Relaxed point defects in Cu2ZnSiTe2Se2 (C2)

Each is one defect in a periodic cell, named by the atoms that it adds and removes. Nearby atoms may have rearranged, and its site needn't be the most stable one. Unless it was free, the lattice is the bulk crystal's, which may come from another functional.

One interstitial H atom (Cu12HSe12Si6Te12Zn6, charge +1), relaxed in r2SCAN:
49
Lattice="-3.8788 8.6402 -5.1662 3.8788 8.6402 5.1662 5.0216 0 -10.3161" pbc="T T T"
Se 1.547 10.21 -13.498
Cu 2.469 5.746 -11.783
Cu 2.568 11.509 -11.725
Te 0.61 7.297 -11.009
Zn 5.015 8.568 -10.297
Zn 4.968 14.296 -10.289
Te 2.946 4.436 -9.654
Te 2.995 10.149 -9.637
Cu 1.109 8.61 -8.888
Se -0.758 10.041 -8.356
Se 5.619 12.909 -8.352
Se 5.62 7.151 -8.344
Si 3.744 5.919 -7.747
Si 3.743 11.676 -7.747
Se 1.891 12.942 -7.15
Se 1.878 7.162 -7.134
Cu -0.002 11.543 -6.654
Cu 0.008 5.745 -6.583
Cu 6.369 8.629 -6.609
Te 4.505 4.38 -5.865
Te -1.929 7.254 -5.871
Te 4.506 10.177 -5.848
Zn 2.497 2.802 -5.152
Zn 2.518 8.561 -5.177
Zn 2.478 14.325 -5.156
Te 0.491 4.398 -4.488
Te 6.842 7.285 -4.505
Te 0.549 10.246 -4.536
Cu -0.927 8.367 -3.88
Cu 4.979 5.715 -3.756
H -2.574 9.067 -3.756
Cu 4.957 11.509 -3.741
Se 3.115 7.155 -3.205
Se 3.104 12.94 -3.173
Si 1.24 0.18 -2.598
Si 1.267 5.896 -2.594
Si 7.489 8.743 -2.552
Si 1.251 11.685 -2.559
Se 5.7 10.061 -1.97
Se -0.622 12.936 -1.983
Se -0.612 7.112 -1.934
Cu 3.852 8.602 -1.437
Te 2.016 4.422 -0.68
Te 1.986 10.158 -0.678
Zn -0.08 2.939 -0.165
Te 4.362 7.296 0.683
Cu 2.485 5.753 1.434
Cu 2.481 11.502 1.417
Se 3.229 10.038 3.168

One interstitial H atom (Cu12HSe12Si6Te12Zn6, charge -1), loosely relaxed in r2SCAN:
49
Lattice="-3.8788 8.6402 -5.1662 3.8788 8.6402 5.1662 5.0216 0 -10.3161" pbc="T T T"
Se 1.772 10.06 -13.477
Cu 2.597 5.802 -11.803
Cu 2.585 11.447 -11.659
Te 0.667 7.306 -10.985
Zn 4.987 2.803 -10.28
Zn 4.94 8.693 -10.237
Te 2.993 4.424 -9.66
Te 3.089 10.329 -9.454
Cu 1.25 8.68 -8.914
Se 5.633 7.15 -8.362
Se -0.74 10.015 -8.353
Se 5.755 12.966 -8.379
Si 3.793 0.155 -7.716
Si 3.763 5.91 -7.745
Si 3.876 12.059 -7.245
Se 1.886 7.151 -7.146
Se 1.71 12.983 -7.145
Cu 0.004 5.725 -6.616
Cu 6.426 8.565 -6.591
Cu -0.073 11.49 -6.602
H 4.248 12.929 -6.068
Te 4.552 4.405 -5.863
Te -1.861 7.294 -5.845
Te 4.535 10.053 -5.775
Zn 2.498 8.54 -5.16
Zn 2.489 14.325 -5.226
Zn 2.558 2.821 -5.129
Te 0.535 4.425 -4.483
Te 6.919 7.272 -4.455
Te 0.508 10.184 -4.496
Cu 4.963 5.777 -3.779
Cu -1.373 8.645 -3.74
Cu 5.031 11.447 -3.717
Se 3.109 7.176 -3.17
Se 3.135 12.916 -3.217
Si 1.252 0.163 -2.576
Si 1.24 5.938 -2.56
Si 1.273 11.686 -2.585
Se -0.602 12.919 -1.975
Se -0.575 7.243 -1.948
Se 5.81 10.047 -1.926
Cu 3.916 8.633 -1.423
Te 1.958 4.408 -0.659
Te 2.023 10.171 -0.691
Zn 0.03 14.309 0.013
Te 4.374 7.299 0.698
Cu 2.504 5.734 1.441
Cu 2.554 11.484 1.413
Se 3.259 10.04 3.206

One interstitial H atom (Cu12HSe12Si6Te12Zn6, atomic moments summing to 0.6 μB), loosely relaxed in r2SCAN:
49
Lattice="-3.8788 8.6402 -5.1662 3.8788 8.6402 5.1662 5.0216 0 -10.3161" pbc="T T T"
Se 1.74 10.468 -13.612
Cu 2.434 5.737 -11.763
Cu 2.621 11.574 -11.705
Te 0.534 7.191 -10.932
Zn 4.954 8.563 -10.292
Zn 4.958 14.334 -10.272
Te 2.98 4.41 -9.662
Te 2.949 10.149 -9.645
Cu 1.082 8.579 -8.892
Se -0.779 10.044 -8.374
Se 5.609 12.906 -8.355
Se 5.6 7.145 -8.348
Si 3.735 11.668 -7.753
Si 3.687 0.119 -7.686
Si 3.736 5.897 -7.746
Se 1.885 7.157 -7.121
Se 1.88 12.924 -7.147
Cu -0.016 11.522 -6.661
Cu -0.003 5.742 -6.59
Cu 6.39 8.585 -6.583
Te 4.468 4.347 -5.863
Te -1.92 7.269 -5.865
Te 4.541 10.181 -5.859
Zn 2.435 2.775 -5.204
Zn 2.564 8.576 -5.189
Zn 2.471 14.255 -5.102
Te 0.47 4.403 -4.486
Te 6.818 7.24 -4.482
Te 0.584 10.243 -4.54
Cu -0.909 8.386 -3.88
Cu 4.941 5.686 -3.764
H -2.511 9.225 -3.78
Cu 4.995 11.489 -3.722
Se 3.115 7.169 -3.222
Se 3.115 12.892 -3.144
Si 1.237 0.172 -2.601
Si 1.255 5.926 -2.614
Si 1.251 11.666 -2.538
Se 5.647 10.015 -1.96
Se -0.575 12.976 -1.971
Se -0.648 7.112 -1.942
Cu 3.81 8.58 -1.422
Te 2.037 4.466 -0.724
Te 1.939 10.126 -0.657
Zn -0.005 2.966 -0.215
Te 4.357 7.275 0.692
Cu 2.466 5.744 1.434
Cu 2.465 11.491 1.414
Se 3.231 10.03 3.163

As in place of one Se atom (AsCu32Se31Si16Te32Zn16, charge -1), relaxed in r2SCAN:
128
Lattice="15.29 0 -5.1418 5.0216 11.5203 -10.3161 -5.0216 11.5203 10.3161" pbc="T T T"
Se 17.19 12.903 -12.281
Cu 15.312 11.503 -11.731
Te 13.425 13.034 -10.98
Zn 11.41 11.448 -10.297
Zn 17.797 14.307 -10.332
Te 15.789 10.163 -9.624
Te 9.404 13.035 -9.638
Te 15.797 15.926 -9.629
Cu 13.903 8.628 -8.866
Cu 7.474 11.504 -8.887
Cu 13.904 14.394 -8.875
Se 12.021 10.03 -8.324
As 5.733 12.934 -8.301
Se 12.023 15.8 -8.335
Si 3.853 11.732 -7.754
Si 10.146 8.781 -7.705
Si 10.145 14.546 -7.734
Si 16.54 17.426 -7.718
Se 8.282 10.047 -7.154
Se 14.687 7.159 -7.126
Se 14.678 12.923 -7.128
Se 8.296 15.814 -7.124
Se 14.68 18.687 -7.123
Cu 12.81 5.739 -6.571
Cu 6.397 8.642 -6.58
Cu 12.792 11.51 -6.576
Cu 6.382 14.402 -6.612
Cu 12.797 17.27 -6.58
Te 10.923 7.261 -5.816
Te 4.498 10.154 -5.834
Te 10.902 13.038 -5.828
Te 4.512 15.934 -5.818
Te 10.911 18.8 -5.823
Zn 2.523 8.568 -5.163
Zn 8.87 11.45 -5.172
Zn 8.908 5.677 -5.133
Zn 15.287 14.321 -5.146
Zn 8.909 17.197 -5.143
Zn 15.273 20.112 -5.136
Te 13.3 4.404 -4.473
Te 6.905 7.285 -4.483
Te 13.284 10.167 -4.471
Te 6.883 13.079 -4.493
Te 13.286 15.928 -4.473
Te 6.898 18.808 -4.476
Te 13.288 21.698 -4.452
Cu 11.419 2.869 -3.7
Cu 5.008 5.755 -3.724
Cu 11.387 8.635 -3.717
Cu 5.012 11.515 -3.741
Cu 11.393 14.391 -3.721
Cu 5.004 17.281 -3.714
Cu 11.408 20.16 -3.716
Se 9.521 4.267 -3.168
Se 3.127 7.163 -3.186
Se 9.504 10.045 -3.187
Se 3.125 12.92 -3.185
Se 9.513 15.793 -3.164
Se 3.118 18.678 -3.182
Se 9.521 21.556 -3.169
Si 7.647 3.025 -2.561
Si 1.27 5.9 -2.565
Si 14.025 5.896 -2.558
Si 7.643 8.785 -2.57
Si 1.258 11.666 -2.58
Si 7.642 14.531 -2.561
Si 7.65 20.308 -2.566
Se 5.774 4.28 -1.978
Se 12.163 7.17 -1.969
Se 5.781 10.05 -1.982
Se 12.17 12.924 -1.972
Se 5.781 15.805 -1.971
Se 12.167 18.68 -1.971
Se 5.785 21.567 -1.974
Cu 3.885 2.871 -1.415
Cu 10.286 5.747 -1.418
Cu 3.902 8.63 -1.429
Cu 10.285 11.507 -1.425
Cu 3.896 14.388 -1.428
Cu 10.29 17.265 -1.416
Cu 3.908 20.144 -1.433
Te 1.987 4.392 -0.671
Te 8.395 7.275 -0.667
Te 2.008 10.156 -0.674
Te 8.402 13.033 -0.655
Te 2.007 15.917 -0.672
Te 8.401 18.796 -0.663
Te 2.02 21.666 -0.69
Zn 6.383 5.677 0.004
Zn -0.002 8.55 0.004
Zn 12.772 8.556 0.012
Zn 6.391 11.434 0.007
Zn 12.775 14.318 0.022
Zn 6.388 17.196 0.018
Zn 0.031 2.698 0.113
Te 4.38 7.286 0.677
Te 10.778 10.163 0.677
Te 4.387 13.048 0.68
Te 10.78 15.93 0.69
Te 4.389 18.808 0.681
Cu 2.491 5.743 1.432
Cu 8.885 8.632 1.441
Cu 2.496 11.512 1.434
Cu 8.891 14.392 1.446
Cu 2.494 17.274 1.436
Se 0.61 7.155 1.981
Se 7.003 10.038 1.986
Se 0.614 12.919 1.976
Se 7.008 15.793 1.991
Se 0.615 18.683 1.976
Si 5.137 8.782 2.589
Si -1.255 11.663 2.583
Si 11.512 11.663 2.601
Si 5.138 14.541 2.6
Si -1.253 17.431 2.581
Se 3.272 10.045 3.185
Se 9.665 12.926 3.183
Se 3.273 15.807 3.186
Cu 1.389 8.627 3.731
Cu 7.797 11.5 3.747
Cu 1.389 14.389 3.733
Te -0.499 10.156 4.486
Te 5.904 13.035 4.499
Te -0.502 15.917 4.484
Zn 3.891 11.443 5.173
Te 1.879 13.047 5.838
Cu -0.016 11.515 6.594
Se -1.901 12.917 7.137

As in place of one Se atom (AsCu32Se31Si16Te32Zn16, charge +1), relaxed in r2SCAN:
128
Lattice="15.29 0 -5.1418 5.0216 11.5203 -10.3161 -5.0216 11.5203 10.3161" pbc="T T T"
Se 17.167 12.917 -12.279
Cu 15.308 11.494 -11.752
Te 13.429 13.034 -10.987
Zn 11.421 11.444 -10.305
Zn 17.781 14.294 -10.308
Te 15.789 10.162 -9.636
Te 9.423 13.046 -9.646
Te 15.798 15.933 -9.626
Cu 13.904 8.634 -8.874
Cu 13.906 14.392 -8.88
Cu 7.495 11.557 -8.844
Se 12.025 10.035 -8.331
As 5.69 12.93 -8.341
Se 12.036 15.804 -8.333
Si 10.153 8.788 -7.711
Si 3.811 11.732 -7.716
Si 16.538 11.663 -7.72
Si 10.17 14.543 -7.725
Si 16.535 17.427 -7.705
Se 14.679 7.167 -7.133
Se 8.286 10.05 -7.144
Se 14.675 12.924 -7.131
Se 8.307 15.814 -7.147
Se 14.681 18.701 -7.116
Cu 12.799 5.748 -6.596
Cu 6.4 8.641 -6.585
Cu 12.797 11.506 -6.577
Cu 6.429 14.379 -6.618
Cu 12.799 17.278 -6.578
Te 4.523 15.894 -5.855
Te 10.918 7.267 -5.822
Te 4.498 10.146 -5.831
Te 10.913 13.035 -5.818
Te 10.917 18.806 -5.82
Zn 8.895 5.68 -5.153
Zn 2.513 8.563 -5.16
Zn 8.891 11.44 -5.153
Zn 15.281 8.556 -5.141
Zn 15.28 14.317 -5.144
Zn 8.903 17.203 -5.135
Zn 15.269 20.092 -5.113
Te 13.272 4.417 -4.483
Te 6.898 7.292 -4.486
Te 13.279 10.165 -4.47
Te 6.887 13.05 -4.49
Te 13.282 15.928 -4.473
Te 6.886 18.799 -4.488
Te 13.283 21.704 -4.456
Cu 11.404 2.871 -3.712
Cu 5.008 5.76 -3.727
Cu 11.392 8.626 -3.716
Cu 5.002 11.509 -3.741
Cu 11.394 14.394 -3.713
Cu 4.986 17.266 -3.736
Cu 11.4 20.167 -3.714
Se 9.514 4.273 -3.181
Se 3.127 7.163 -3.189
Se 9.516 10.037 -3.174
Se 3.123 12.91 -3.185
Se 9.511 15.791 -3.173
Se 3.118 18.68 -3.186
Se 9.497 21.545 -3.184
Si 7.64 3.029 -2.566
Si 1.261 5.911 -2.572
Si 14.026 5.906 -2.572
Si 7.642 8.788 -2.564
Si 14.027 11.666 -2.555
Si 7.637 14.542 -2.562
Si 7.628 20.301 -2.561
Se 5.773 4.29 -1.979
Se 12.163 7.162 -1.966
Se 5.776 10.05 -1.985
Se 12.164 12.926 -1.965
Se 5.767 15.801 -1.988
Se 12.16 18.684 -1.975
Se 5.769 21.565 -1.975
Cu 3.883 2.884 -1.421
Cu 10.283 5.74 -1.424
Cu 3.898 8.632 -1.433
Cu 10.286 11.503 -1.414
Cu 3.891 14.382 -1.431
Cu 10.283 17.27 -1.421
Cu 3.87 20.161 -1.426
Te 1.984 4.399 -0.679
Te 8.4 7.273 -0.663
Te 2.005 10.154 -0.678
Te 8.4 13.035 -0.665
Te 2.007 15.912 -0.673
Te 8.393 18.792 -0.664
Te 2.001 21.696 -0.651
Zn 6.382 5.681 0.003
Zn 12.769 8.564 0.007
Zn 6.381 11.439 -0.002
Zn 12.772 14.323 0.025
Zn 6.372 17.206 -0.003
Zn -0.001 2.744 0.084
Te 4.379 7.286 0.674
Te 10.768 10.166 0.697
Te 4.379 13.041 0.674
Te 10.77 15.931 0.68
Te 4.373 18.813 0.679
Cu 2.488 5.752 1.424
Cu 8.876 8.63 1.442
Cu 2.485 11.511 1.429
Cu 8.879 14.397 1.437
Cu 2.49 17.27 1.432
Se 0.612 7.158 1.972
Se 6.999 10.04 1.981
Se 0.608 12.917 1.974
Se 6.995 15.796 1.97
Se 0.615 18.673 1.984
Si 5.125 8.79 2.59
Si 11.507 11.685 2.612
Si 5.126 14.542 2.594
Si -1.26 17.427 2.587
Se 3.257 10.044 3.175
Se 9.645 12.941 3.185
Se 3.26 15.803 3.178
Cu 1.377 8.627 3.73
Cu 7.786 11.499 3.74
Cu 1.38 14.387 3.73
Te -0.506 10.157 4.488
Te 5.891 13.031 4.494
Te -0.504 15.917 4.488
Zn 3.867 11.443 5.158
Te 1.865 13.046 5.836
Cu -0.028 11.513 6.596
Se -1.902 12.923 7.141

As in place of one Se atom (AsCu32Se31Si16Te32Zn16, atomic moments summing to 0.8 μB), relaxed in r2SCAN:
128
Lattice="15.29 0 -5.1418 5.0216 11.5203 -10.3161 -5.0216 11.5203 10.3161" pbc="T T T"
Se 17.172 12.911 -12.28
Cu 15.306 11.496 -11.74
Te 13.427 13.036 -10.983
Zn 11.42 11.444 -10.302
Zn 17.781 14.291 -10.312
Te 15.789 10.162 -9.629
Te 9.422 13.047 -9.644
Te 15.8 15.931 -9.626
Cu 13.902 8.631 -8.87
Cu 13.907 14.393 -8.876
Cu 7.492 11.55 -8.847
Se 12.024 10.035 -8.327
As 5.693 12.937 -8.333
Se 12.032 15.804 -8.332
Si 10.155 8.783 -7.712
Si 3.815 11.721 -7.728
Si 16.541 11.662 -7.719
Si 10.166 14.544 -7.728
Si 16.538 17.426 -7.71
Se 14.681 7.163 -7.129
Se 8.287 10.042 -7.145
Se 14.676 12.923 -7.128
Se 8.309 15.817 -7.139
Se 14.682 18.696 -7.118
Cu 12.801 5.746 -6.586
Cu 6.398 8.641 -6.58
Cu 12.796 11.508 -6.575
Cu 6.423 14.383 -6.616
Cu 12.799 17.276 -6.577
Te 10.919 7.267 -5.82
Te 4.497 10.149 -5.828
Te 10.91 13.038 -5.821
Te 4.516 15.897 -5.849
Te 10.914 18.804 -5.82
Zn 2.515 8.563 -5.159
Zn 8.887 11.443 -5.163
Zn 8.9 5.679 -5.144
Zn 15.285 8.555 -5.143
Zn 15.282 14.318 -5.144
Zn 8.908 17.203 -5.134
Zn 15.268 20.097 -5.118
Te 13.276 4.414 -4.479
Te 6.9 7.29 -4.483
Te 13.282 10.165 -4.47
Te 6.887 13.051 -4.485
Te 13.283 15.929 -4.472
Te 6.891 18.801 -4.484
Te 13.282 21.702 -4.454
Cu 11.405 2.87 -3.708
Cu 5.006 5.758 -3.725
Cu 11.39 8.63 -3.715
Cu 5.001 11.507 -3.735
Cu 11.394 14.392 -3.715
Cu 4.992 17.266 -3.732
Cu 11.399 20.165 -3.713
Se 9.516 4.273 -3.174
Se 3.125 7.163 -3.186
Se 9.512 10.042 -3.179
Se 3.122 12.914 -3.18
Se 9.512 15.792 -3.168
Se 3.12 18.682 -3.184
Se 9.502 21.55 -3.176
Si 7.643 3.027 -2.564
Si 1.263 5.907 -2.571
Si 14.026 5.903 -2.572
Si 7.643 8.787 -2.567
Si 14.031 11.665 -2.558
Si 7.642 14.537 -2.563
Si 7.633 20.302 -2.563
Se 5.775 4.286 -1.979
Se 12.165 7.163 -1.966
Se 5.778 10.047 -1.98
Se 12.166 12.923 -1.967
Se 5.773 15.799 -1.983
Se 12.163 18.682 -1.971
Se 5.773 21.567 -1.973
Cu 3.884 2.882 -1.42
Cu 10.285 5.744 -1.42
Cu 3.897 8.63 -1.43
Cu 10.285 11.504 -1.417
Cu 3.892 14.385 -1.426
Cu 10.284 17.269 -1.417
Cu 3.878 20.159 -1.423
Te 1.984 4.398 -0.677
Te 8.399 7.276 -0.664
Te 2.006 10.156 -0.675
Te 8.399 13.035 -0.661
Te 2.006 15.915 -0.671
Te 8.394 18.794 -0.663
Te 2.002 21.695 -0.655
Zn 6.383 5.681 0.003
Zn 12.773 8.564 0.007
Zn 6.384 11.438 0.003
Zn 12.772 14.323 0.019
Zn 6.377 17.201 0.002
Zn 0.003 2.742 0.086
Te 4.38 7.287 0.677
Te 10.773 10.167 0.694
Te 4.382 13.045 0.678
Te 10.773 15.932 0.685
Te 4.38 18.81 0.681
Cu 2.489 5.749 1.426
Cu 8.879 8.631 1.442
Cu 2.489 11.511 1.432
Cu 8.882 14.396 1.441
Cu 2.491 17.271 1.436
Se 0.611 7.158 1.976
Se 7.001 10.041 1.984
Se 0.61 12.918 1.976
Se 6.999 15.797 1.978
Se 0.614 18.677 1.983
Si 5.131 8.788 2.589
Si 11.508 11.684 2.606
Si 5.131 14.542 2.595
Si -1.258 17.428 2.585
Se 3.264 10.043 3.18
Se 9.65 12.938 3.187
Se 3.266 15.804 3.184
Cu 1.382 8.628 3.73
Cu 7.788 11.5 3.744
Cu 1.383 14.389 3.732
Te -0.502 10.159 4.487
Te 5.894 13.033 4.497
Te -0.504 15.918 4.487
Zn 3.875 11.443 5.163
Te 1.871 13.048 5.838
Cu -0.023 11.516 6.595
Se -1.902 12.924 7.139

Li in place of one Zn atom (Cu32LiSe32Si16Te32Zn15, charge -1), relaxed in r2SCAN:
128
Lattice="15.29 0 -5.1418 5.0216 11.5203 -10.3161 -5.0216 11.5203 10.3161" pbc="T T T"
Se 17.204 12.913 -12.273
Cu 15.311 11.516 -11.731
Te 13.415 13.039 -10.981
Zn 17.796 8.556 -10.299
Zn 11.392 11.451 -10.305
Te 15.792 10.173 -9.626
Te 9.383 13.05 -9.645
Te 15.795 15.928 -9.627
Cu 13.908 8.635 -8.868
Cu 7.489 11.512 -8.878
Cu 13.9 14.396 -8.873
Se 12.019 10.04 -8.335
Se 5.626 12.89 -8.278
Se 12.012 15.798 -8.334
Si 10.153 8.785 -7.712
Si 3.803 11.658 -7.698
Si 10.137 14.545 -7.732
Se 14.698 7.167 -7.135
Se 8.285 10.044 -7.143
Se 14.678 12.925 -7.126
Se 8.273 15.805 -7.139
Se 14.675 18.686 -7.124
Cu 12.825 5.739 -6.564
Cu 6.41 8.627 -6.579
Cu 12.79 11.511 -6.581
Cu 6.388 14.395 -6.573
Cu 12.788 17.271 -6.581
Te 10.933 7.27 -5.829
Te 4.511 10.129 -5.798
Te 10.9 13.038 -5.827
Te 4.506 15.935 -5.83
Te 10.904 18.802 -5.822
Zn 8.883 11.44 -5.158
Zn 2.519 14.32 -5.162
Zn 8.891 17.198 -5.158
Zn 8.927 5.675 -5.14
Zn 15.288 8.542 -5.141
Zn 15.287 14.319 -5.14
Te 6.916 7.278 -4.48
Te 13.285 10.169 -4.475
Te 6.889 13.054 -4.478
Te 13.287 15.93 -4.473
Te 6.891 18.815 -4.477
Te 13.297 21.696 -4.455
Te 13.306 4.426 -4.447
Cu 11.432 2.884 -3.702
Cu 5.013 5.757 -3.723
Cu 11.393 8.631 -3.718
Cu 5.01 11.512 -3.71
Cu 11.391 14.397 -3.721
Cu 5.004 17.274 -3.72
Cu 11.404 20.164 -3.717
Se 9.528 4.266 -3.167
Se 3.141 7.183 -3.201
Se 9.507 10.036 -3.183
Se 3.127 12.921 -3.172
Se 9.508 15.8 -3.175
Se 3.124 18.678 -3.171
Se 9.518 21.563 -3.168
Si 7.644 3.037 -2.565
Si 1.296 5.912 -2.56
Si 13.994 5.911 -2.571
Si 7.645 8.779 -2.565
Si 1.258 11.665 -2.571
Si 14.031 11.665 -2.56
Si 7.644 14.537 -2.565
Si 1.252 17.427 -2.573
Si 7.644 20.312 -2.564
Se 5.766 4.275 -1.98
Se 5.787 10.044 -1.963
Se 12.165 12.926 -1.975
Se 5.785 15.807 -1.971
Se 12.168 18.684 -1.975
Se 5.774 21.57 -1.979
Se 12.153 7.188 -1.946
Cu 3.86 2.884 -1.434
Cu 10.28 5.752 -1.417
Cu 3.9 8.629 -1.422
Cu 10.282 11.506 -1.429
Cu 3.901 14.393 -1.419
Cu 10.287 17.269 -1.419
Cu 3.887 20.16 -1.422
Te 1.994 4.428 -0.689
Te 8.38 7.266 -0.661
Te 2.01 10.158 -0.668
Te 8.405 13.042 -0.665
Te 2.007 15.918 -0.668
Te 8.403 18.802 -0.664
Te 1.997 21.688 -0.687
Li 0.006 2.697 -0.007
Zn 6.36 5.676 0.003
Zn 6.401 11.441 0.021
Zn 12.768 14.319 0.023
Zn 6.394 17.196 0.022
Zn -0.001 20.094 0.002
Te 4.364 7.284 0.687
Te 10.783 10.136 0.655
Te 4.393 13.049 0.685
Te 10.789 15.943 0.69
Te 4.392 18.812 0.679
Cu 2.467 5.751 1.429
Cu 8.881 8.629 1.439
Cu 2.501 11.515 1.44
Cu 8.906 14.395 1.434
Cu 2.505 17.275 1.441
Se 0.595 7.165 1.989
Se 7.007 10.037 1.995
Se 0.614 12.919 1.979
Se 7.02 15.795 1.993
Se 0.618 18.68 1.978
Si 5.136 8.786 2.583
Si 11.484 11.657 2.566
Si 5.152 14.544 2.601
Si -1.253 17.428 2.584
Se 9.658 12.887 3.132
Se 3.275 10.048 3.189
Se 3.281 15.805 3.187
Cu 1.384 8.634 3.73
Cu 7.8 11.503 3.739
Cu 1.393 14.392 3.733
Te -0.498 10.165 4.486
Te 5.91 13.038 4.503
Te -0.5 15.917 4.485
Zn -2.51 8.556 5.161
Zn 3.892 11.451 5.169
Te 1.879 13.05 5.839
Cu -0.022 11.523 6.594
Se -1.915 12.911 7.129

Sc in place of one Si atom (Cu12ScSe12Si5Te12Zn6, charge -1), relaxed in r2SCAN:
48
Lattice="-3.8788 8.6402 -5.1662 3.8788 8.6402 5.1662 5.0216 0 -10.3161" pbc="T T T"
Se 1.994 10.164 -13.588
Cu 2.537 5.71 -11.711
Cu 2.557 11.544 -11.737
Te 0.637 7.189 -10.885
Zn 4.93 8.545 -10.316
Te 3.066 4.348 -9.64
Te 2.959 10.174 -9.626
Cu 1.113 8.596 -8.836
Se 5.609 7.143 -8.375
Se -0.761 10.05 -8.348
Se 5.632 12.929 -8.338
Sc 3.767 0.261 -7.737
Si 3.768 5.876 -7.736
Si 3.768 11.675 -7.736
Se 1.927 7.142 -7.097
Se 1.903 12.928 -7.133
Cu 0.016 5.754 -6.591
Cu 6.42 8.594 -6.633
Cu 0.027 11.506 -6.602
Te 4.469 4.348 -5.832
Te -1.864 7.293 -5.848
Te 4.576 10.174 -5.844
Zn 2.421 2.809 -5.153
Zn 2.603 8.546 -5.157
Zn 2.518 14.304 -5.124
Te 6.9 7.186 -4.586
Te 0.473 4.44 -4.457
Te 0.608 10.156 -4.526
Cu 4.999 5.709 -3.76
Cu -1.272 8.63 -3.77
Cu 4.981 11.542 -3.732
Se 3.154 7.157 -3.168
Se 3.099 12.924 -3.159
Si 1.257 0.16 -2.579
Si 1.257 5.941 -2.578
Si 1.257 11.643 -2.577
Se -0.641 7.158 -1.988
Se -0.585 12.925 -1.996
Se 5.54 10.161 -1.882
Cu 3.782 8.627 -1.385
Te 2.039 4.441 -0.699
Te 1.904 10.154 -0.627
Zn 0.092 2.809 -0.004
Zn 0.002 14.306 -0.031
Te 4.379 7.29 0.692
Cu 2.498 5.754 1.436
Cu 2.486 11.506 1.448
Se 3.274 10.048 3.193

Al in place of one Si atom (AlCu32Se32Si15Te32Zn16, charge -1), relaxed in r2SCAN:
128
Lattice="15.29 0 -5.1418 5.0216 11.5203 -10.3161 -5.0216 11.5203 10.3161" pbc="T T T"
Se 17.127 12.959 -12.27
Cu 15.291 11.507 -11.725
Te 13.407 13.033 -10.977
Zn 11.408 11.439 -10.307
Zn 17.761 14.29 -10.336
Te 15.787 10.161 -9.626
Te 9.421 13.047 -9.64
Te 15.795 15.928 -9.626
Cu 13.902 8.627 -8.868
Cu 7.529 11.516 -8.89
Cu 13.903 14.391 -8.875
Se 12.02 10.033 -8.329
Se 5.698 12.959 -8.35
Se 12.028 15.801 -8.331
Si 10.145 8.786 -7.716
Al 3.767 11.684 -7.732
Si 16.541 11.663 -7.723
Si 10.16 14.545 -7.727
Si 16.536 17.421 -7.719
Se 14.681 7.157 -7.125
Se 8.273 10.037 -7.14
Se 14.673 12.922 -7.127
Se 8.299 15.805 -7.133
Se 14.683 18.681 -7.13
Cu 12.802 5.738 -6.571
Cu 6.394 8.622 -6.569
Cu 12.791 11.507 -6.575
Cu 6.419 14.4 -6.585
Cu 12.801 17.271 -6.577
Te 10.912 7.268 -5.822
Te 4.515 10.13 -5.784
Te 10.9 13.032 -5.821
Te 4.511 15.904 -5.828
Te 10.897 18.782 -5.827
Zn 2.538 8.573 -5.155
Zn 8.876 11.437 -5.158
Zn 8.898 17.194 -5.152
Zn 8.895 5.674 -5.14
Zn 15.283 14.32 -5.147
Zn 15.253 20.094 -5.143
Te 13.292 4.396 -4.472
Te 6.907 7.276 -4.474
Te 13.282 10.164 -4.47
Te 6.876 13.047 -4.478
Te 13.285 15.928 -4.471
Te 6.89 18.801 -4.478
Te 13.282 21.658 -4.516
Cu 11.388 2.88 -3.713
Cu 5.001 5.757 -3.724
Cu 11.389 8.628 -3.715
Cu 4.996 11.501 -3.704
Cu 11.393 14.392 -3.717
Cu 4.997 17.262 -3.728
Cu 11.403 20.144 -3.731
Se 9.505 4.275 -3.171
Se 3.118 7.156 -3.178
Se 9.509 10.038 -3.175
Se 3.115 12.919 -3.18
Se 9.511 15.796 -3.171
Se 3.12 18.672 -3.181
Se 9.524 21.547 -3.166
Si 7.64 3.024 -2.561
Si 1.262 5.901 -2.571
Si 7.644 8.776 -2.563
Si 7.642 14.535 -2.569
Si 7.65 20.305 -2.57
Se 5.773 4.287 -1.979
Se 12.168 7.157 -1.97
Se 5.786 10.037 -1.966
Se 12.168 12.923 -1.968
Se 5.777 15.799 -1.976
Se 12.166 18.684 -1.969
Se 5.779 21.559 -1.978
Cu 3.898 2.867 -1.424
Cu 10.286 5.743 -1.419
Cu 3.896 8.628 -1.428
Cu 10.286 11.505 -1.417
Cu 3.892 14.385 -1.428
Cu 10.291 17.267 -1.417
Cu 3.897 20.144 -1.428
Te 2.009 4.398 -0.675
Te 8.401 7.271 -0.66
Te 2.003 10.154 -0.674
Te 8.398 13.033 -0.66
Te 2.005 15.916 -0.672
Te 8.397 18.792 -0.664
Te 2.013 21.671 -0.672
Zn 0.032 2.774 0.039
Zn 6.386 5.678 0.006
Zn -0.001 8.552 0.003
Zn 12.773 8.551 0.015
Zn 6.385 11.43 0.007
Zn 6.385 17.193 0.011
Te 4.381 7.283 0.674
Te 10.779 10.165 0.689
Te 4.384 13.044 0.677
Te 10.774 15.926 0.689
Te 4.383 18.804 0.681
Cu 2.495 5.748 1.436
Cu 8.884 8.631 1.444
Cu 2.493 11.509 1.434
Cu 8.886 14.387 1.449
Cu 2.486 17.271 1.437
Se 0.613 7.152 1.98
Se 6.993 10.03 1.973
Se 0.611 12.918 1.977
Se 7.002 15.792 1.988
Se 0.611 18.68 1.978
Si -1.256 5.889 2.585
Si 5.131 8.776 2.589
Si -1.257 11.662 2.584
Si 5.133 14.535 2.6
Si -1.258 17.434 2.584
Se 3.271 10.045 3.186
Se 9.665 12.923 3.195
Se 3.268 15.804 3.182
Cu 1.39 8.625 3.732
Cu 7.78 11.494 3.722
Cu 1.386 14.389 3.734
Te -0.501 10.153 4.485
Te 5.906 13.031 4.496
Te -0.505 15.917 4.485
Zn 3.895 11.437 5.18
Zn -2.512 14.321 5.163
Te 1.88 13.045 5.837
Cu -0.013 11.512 6.592
Se -1.894 12.917 7.136
Si -3.766 11.663 7.751
